Relaxed structures: R-3m PdCoO2(01-12) on P-3m1 Ta2C(01-11)

4 cells of PdCoO2(01-12) on 4 of Ta2C(01-11), with [01-1-1] along [2-1-10]; the film is strained by +1.2% and −0.3% in the plane and −0.3% along its normal. The learned potential PET-MAD placed the film on the substrate, for up to three pairs of terminations. DFT then relaxed up to 6 Å on each side of the interface, with the rest of the substrate held and the rest of the film rigid, and the same atoms of each slab alone.

The interface (20 C, 20 Co, 40 O, 20 Pd and 40 Ta atoms), relaxed in r2SCAN+rVV10:
140
Lattice="-6.2052 0 0 0 -11.2384 0 0 0 35.84" pbc="T T F"
C -6.204 -6.011 7.014
C -3.102 -6.011 7.014
C -4.653 -0.392 7.014
C -1.55 -0.392 7.014
Ta -6.203 -10.177 7.057
Ta -3.1 -10.177 7.057
Ta -4.652 -4.558 7.057
Ta -1.549 -4.558 7.057
Ta -4.654 -7.498 7.316
Ta -1.552 -7.498 7.316
Ta -3.103 -1.879 7.316
Ta -0.001 -1.879 7.316
Ta -3.103 -5.855 9.317
Ta 0 -5.855 9.317
Ta -4.654 -0.236 9.317
Ta -1.551 -0.236 9.317
C -4.654 -7.378 9.435
C -1.551 -7.378 9.435
C -3.103 -1.758 9.435
C 0 -1.758 9.435
Ta -3.104 -8.909 9.614
Ta -0.002 -8.909 9.614
Ta -4.655 -3.29 9.614
Ta -1.553 -3.29 9.614
Ta -4.654 -7.141 11.619
Ta -1.551 -7.141 11.619
Ta -3.103 -1.522 11.619
Ta 0 -1.522 11.619
C -3.103 -8.669 11.807
C 0 -8.669 11.807
C -4.654 -3.05 11.807
C -1.551 -3.05 11.807
Ta -4.654 -10.197 11.995
Ta -1.551 -10.197 11.995
Ta -3.103 -4.578 11.995
Ta 0 -4.578 11.995
Ta -3.119 -8.427 14.007
Ta -0.005 -8.443 13.98
Ta -4.657 -2.84 13.979
Ta -1.54 -2.815 13.998
C -4.674 -9.962 14.174
C -1.574 -9.965 14.153
C -6.193 -4.354 14.182
C -3.093 -4.358 14.21
Ta -1.528 -5.879 14.327
Ta -0.029 -0.264 14.273
Ta -3.14 -0.248 14.318
Ta -4.646 -5.891 14.372
Ta -1.608 -9.823 16.286
Ta -4.714 -9.776 16.432
Ta -6.173 -4.168 16.419
Ta -3.045 -4.16 16.369
C -0.096 -0.062 16.378
C -1.524 -5.652 16.542
C -4.554 -5.686 16.587
Ta -4.742 -1.494 16.593
Ta -6.203 -7.135 16.745
Ta -1.628 -1.522 16.716
C -3.158 -0.026 16.651
Ta -3.02 -7.162 16.765
O -5.37 -9.805 18.38
O -5.54 -4.038 18.385
O -5.355 -1.345 18.507
O -5.58 -7.022 18.615
Co -4.303 -8.39 18.83
Co -4.417 -5.527 18.824
Co -4.18 -11.185 18.887
Pd -1.128 -9.755 18.945
Pd -1.264 -4.048 18.9
Co -4.226 -2.748 18.862
Pd -1.298 -7.005 19.077
Pd -1.087 -1.297 19.14
O -3.255 -6.93 19.338
O -3.088 -9.733 19.416
O -3.196 -4.19 19.37
O -3.073 -1.358 19.485
O -4.731 -11.154 20.741
O -4.8 -5.531 20.72
O -4.776 -8.372 20.785
O -4.772 -2.733 20.78
Pd -0.463 -11.134 21.334
Co -3.592 -9.751 21.265
Pd -0.495 -8.352 21.342
Co -3.651 -6.946 21.255
Pd -0.532 -5.528 21.27
Co -3.631 -4.145 21.257
Pd -0.49 -2.759 21.339
Co -3.599 -1.336 21.285
O -2.426 -11.159 21.802
O -2.457 -8.335 21.794
O -2.477 -5.545 21.776
O -2.453 -2.752 21.799
O -4.082 -9.759 23.1
O -4.086 -6.946 23.097
O -4.086 -4.139 23.099
O -4.085 -1.326 23.112
Co -2.922 -11.161 23.622
Pd -6.027 -9.759 23.62
Co -2.922 -8.351 23.622
Pd -6.027 -6.949 23.62
Co -2.922 -5.542 23.622
Pd -6.027 -4.14 23.62
Co -2.922 -2.732 23.622
Pd -6.027 -1.33 23.62
O -1.765 -9.757 24.139
O -1.765 -6.948 24.139
O -1.765 -4.138 24.139
O -1.765 -1.329 24.139
O -3.39 -11.159 25.45
O -3.39 -8.35 25.45
O -3.39 -5.54 25.45
O -3.39 -2.731 25.45
Pd -5.333 -11.159 25.942
Pd -5.333 -8.349 25.942
Pd -5.333 -5.539 25.942
Pd -5.333 -2.73 25.942
Co -2.237 -9.755 25.975
Co -2.237 -6.946 25.975
Co -2.237 -4.136 25.975
Co -2.237 -1.326 25.975
O -1.075 -11.159 26.461
O -1.075 -8.35 26.461
O -1.075 -5.54 26.461
O -1.075 -2.731 26.461
O -2.666 -9.753 27.844
O -2.666 -6.944 27.844
O -2.666 -4.134 27.844
O -2.666 -1.325 27.844
Pd -4.669 -9.752 28.239
Pd -4.669 -6.942 28.239
Pd -4.669 -4.133 28.239
Pd -4.669 -1.323 28.239
Co -1.421 -11.158 28.264
Co -1.421 -8.348 28.264
Co -1.421 -5.539 28.264
Co -1.421 -2.729 28.264
O -0.362 -9.754 28.787
O -0.362 -6.944 28.787
O -0.362 -4.134 28.787
O -0.362 -1.325 28.787

The strained slab of R-3m PdCoO2(01-12) alone (20 Co, 40 O and 20 Pd atoms), relaxed in r2SCAN+rVV10:
80
Lattice="-6.2052 0 0 0 -11.2384 0 0 0 24" pbc="T T F"
O -5.497 -9.778 6.845
O -5.497 -6.968 6.845
O -5.497 -4.159 6.845
O -5.497 -1.349 6.845
Co -4.431 -11.183 7.362
Pd -1.191 -9.778 7.385
Co -4.431 -8.373 7.362
Pd -1.191 -6.969 7.385
Co -4.431 -5.564 7.362
Pd -1.191 -4.159 7.385
Co -4.431 -2.754 7.362
Pd -1.191 -1.35 7.385
O -3.191 -9.778 7.801
O -3.191 -6.968 7.801
O -3.191 -4.159 7.801
O -3.191 -1.349 7.801
O -4.788 -11.183 9.168
O -4.788 -8.373 9.168
O -4.788 -5.563 9.168
O -4.788 -2.754 9.168
Co -3.623 -9.778 9.649
Co -3.623 -6.968 9.649
Co -3.623 -4.159 9.649
Co -3.623 -1.349 9.649
Pd -0.524 -11.183 9.673
Pd -0.524 -8.373 9.673
Pd -0.524 -5.564 9.673
Pd -0.524 -2.754 9.673
O -2.462 -11.182 10.167
O -2.462 -8.373 10.167
O -2.462 -5.563 10.167
O -2.462 -2.754 10.167
O -4.089 -9.777 11.49
O -4.089 -6.968 11.49
O -4.089 -4.158 11.49
O -4.089 -1.349 11.49
Co -2.929 -11.181 12
Pd -6.034 -9.779 11.999
Co -2.929 -8.372 12
Pd -6.034 -6.97 11.999
Co -2.929 -5.562 12
Pd -6.034 -4.16 11.999
Co -2.929 -2.753 12
Pd -6.034 -1.35 11.999
O -1.772 -9.778 12.517
O -1.772 -6.968 12.517
O -1.772 -4.159 12.517
O -1.772 -1.349 12.517
O -3.397 -11.18 13.828
O -3.397 -8.37 13.828
O -3.397 -5.561 13.828
O -3.397 -2.751 13.828
Pd -5.34 -11.179 14.32
Pd -5.34 -8.369 14.32
Pd -5.34 -5.56 14.32
Pd -5.34 -2.75 14.32
Co -2.243 -9.775 14.353
Co -2.243 -6.966 14.353
Co -2.243 -4.156 14.353
Co -2.243 -1.347 14.353
O -1.082 -11.18 14.839
O -1.082 -8.37 14.839
O -1.082 -5.561 14.839
O -1.082 -2.751 14.839
O -2.673 -9.774 16.222
O -2.673 -6.964 16.222
O -2.673 -4.154 16.222
O -2.673 -1.345 16.222
Co -1.428 -11.178 16.643
Pd -4.676 -9.772 16.618
Co -1.428 -8.369 16.643
Pd -4.676 -6.963 16.618
Co -1.428 -5.559 16.643
Pd -4.676 -4.153 16.618
Co -1.428 -2.75 16.643
Pd -4.676 -1.343 16.618
O -0.368 -9.774 17.165
O -0.368 -6.964 17.165
O -0.368 -4.155 17.165
O -0.368 -1.345 17.165
